Relaxed crystal structures

Ba3SiO3 (I-42m), relaxed in r2SCAN:
{"group": "I-42m", "cell": {"a": 7.469, "c": 10.92}, "sites": [["Si", "2a", 0, 0, 0], ["Si", "2b", 0, 0, 0.5], ["Ba", "4c", 0, 0.5, 0], ["Ba", "8i", 0.1862, 0.1862, 0.7477], ["O", "4d", 0, 0.5, 0.25], ["O", "8i", 0.1246, 0.1246, 0.0893]]}

Ba3SiO3 (P42/mcm), relaxed in r2SCAN:
{"group": "P4_2/mcm", "cell": {"a": 7.462, "c": 11.063}, "sites": [["Si", "2b", 0, 0, 0.25], ["Si", "2d", 0.5, 0.5, 0.25], ["Ba", "4e", 0, 0.5, 0.25], ["Ba", "4i", 0.1812, 0.1812, 0], ["Ba", "4j", 0.6861, 0.6861, 0.5], ["O", "4f", 0, 0.5, 0], ["O", "8o", 0.1234, 0.1234, 0.3394]]}

Sr3SiO3 (I-42m), relaxed in r2SCAN:
{"group": "I-42m", "cell": {"a": 7.058, "c": 10.381}, "sites": [["Si", "2a", 0, 0, 0], ["Si", "2b", 0, 0, 0.5], ["Sr", "4c", 0, 0.5, 0], ["Sr", "8i", 0.1867, 0.1867, 0.7481], ["O", "4d", 0, 0.5, 0.25], ["O", "8i", 0.1296, 0.1296, 0.0948]]}

Ba3SiO2 (P-42m), relaxed in r2SCAN:
{"group": "P-42m", "cell": {"a": 7.521, "c": 10.891}, "sites": [["Si", "1a", 0, 0, 0], ["Si", "1b", 0.5, 0.5, 0.5], ["Si", "1c", 0, 0, 0.5], ["Si", "1d", 0.5, 0.5, 0], ["Ba", "2e", 0.5, 0, 0], ["Ba", "2f", 0.5, 0, 0.5], ["Ba", "4n", 0.1878, 0.1878, 0.7496], ["Ba", "4n", 0.6906, 0.6906, 0.2502], ["O", "4m", 0, 0.5, 0.2505], ["O", "4n", 0.1231, 0.1231, 0.09]]}

Ba3SiO2 (Pm), relaxed in r2SCAN:
{"group": "Pm", "cell": {"a": 7.592, "b": 10.645, "c": 7.628, "beta": 90.02}, "sites": [["Ba", "1a", 0, 0, 0], ["Ba", "1a", 0.3662, 0, 0.5983], ["Ba", "1b", 0.4814, 0.5, 0.502], ["Ba", "1b", 0.8672, 0.5, 0.0853], ["Ba", "2c", 0.1413, 0.2558, 0.3382], ["Ba", "2c", 0.2054, 0.2991, 0.8298], ["Ba", "2c", 0.6515, 0.1949, 0.2728], ["Ba", "2c", 0.709, 0.2393, 0.7677], ["Si", "1a", 0.432, 0, 0.0287], ["Si", "1a", 0.925, 0, 0.5459], ["Si", "1b", 0.437, 0.5, 0.0725], ["Si", "1b", 0.9327, 0.5, 0.5597], ["O", "1a", 0.7106, 0, 0.565], ["O", "1a", 0.9734, 0, 0.3378], ["O", "2c", 0.0111, 0.1237, 0.6418], ["O", "2c", 0.4275, 0.2494, 0.5473], ["O", "2c", 0.9257, 0.2497, 0.0524]]}

Ba3SiO3 (Cmcm), relaxed in r2SCAN:
{"group": "Cmcm", "cell": {"a": 10.774, "b": 10.854, "c": 10.493}, "sites": [["Ba", "8e", 0.2182, 0, 0], ["Ba", "8f", 0, 0.2721, 0.0573], ["Ba", "8g", 0.1896, 0.7462, 0.25], ["Si", "4c", 0, 0.0015, 0.25], ["Si", "4c", 0, 0.5123, 0.25], ["O", "8d", 0.25, 0.25, 0], ["O", "8f", 0, 0.089, 0.6244], ["O", "8g", 0.1224, 0.0905, 0.25]]}

Ba3SiO3 (P4/nbm), relaxed in r2SCAN:
{"group": "P4/nbm", "origin": 1, "cell": {"a": 7.437, "c": 11.041}, "sites": [["Ba", "2a", 0, 0, 0], ["Ba", "2b", 0, 0, 0.5], ["Si", "2c", 0, 0.5, 0], ["Si", "2d", 0, 0.5, 0.5], ["Ba", "8m", 0.1863, 0.6863, 0.7493], ["O", "4g", 0, 0, 0.2517], ["O", "8m", 0.125, 0.625, 0.0888]]}

Ba3SiO3 (Cmce), relaxed in r2SCAN:
{"group": "Cmce", "cell": {"a": 10.661, "b": 10.891, "c": 21.055}, "sites": [["Ba", "8d", 0.2208, 0, 0], ["Ba", "8f", 0, 0.2692, 0.0302], ["Ba", "16g", 0.1875, 0.7473, 0.1248], ["Ba", "8e", 0.25, 0.0002, 0.25], ["Ba", "8f", 0, 0.2522, 0.2189], ["Si", "8f", 0, 0.0013, 0.1246], ["Si", "8f", 0, 0.5064, 0.1264], ["O", "8c", 0.25, 0.25, 0], ["O", "8e", 0.25, 0.2508, 0.25], ["O", "16g", 0.1234, 0.0907, 0.1236], ["O", "8f", 0, 0.9135, 0.1876], ["O", "8f", 0, 0.9097, 0.0624]]}
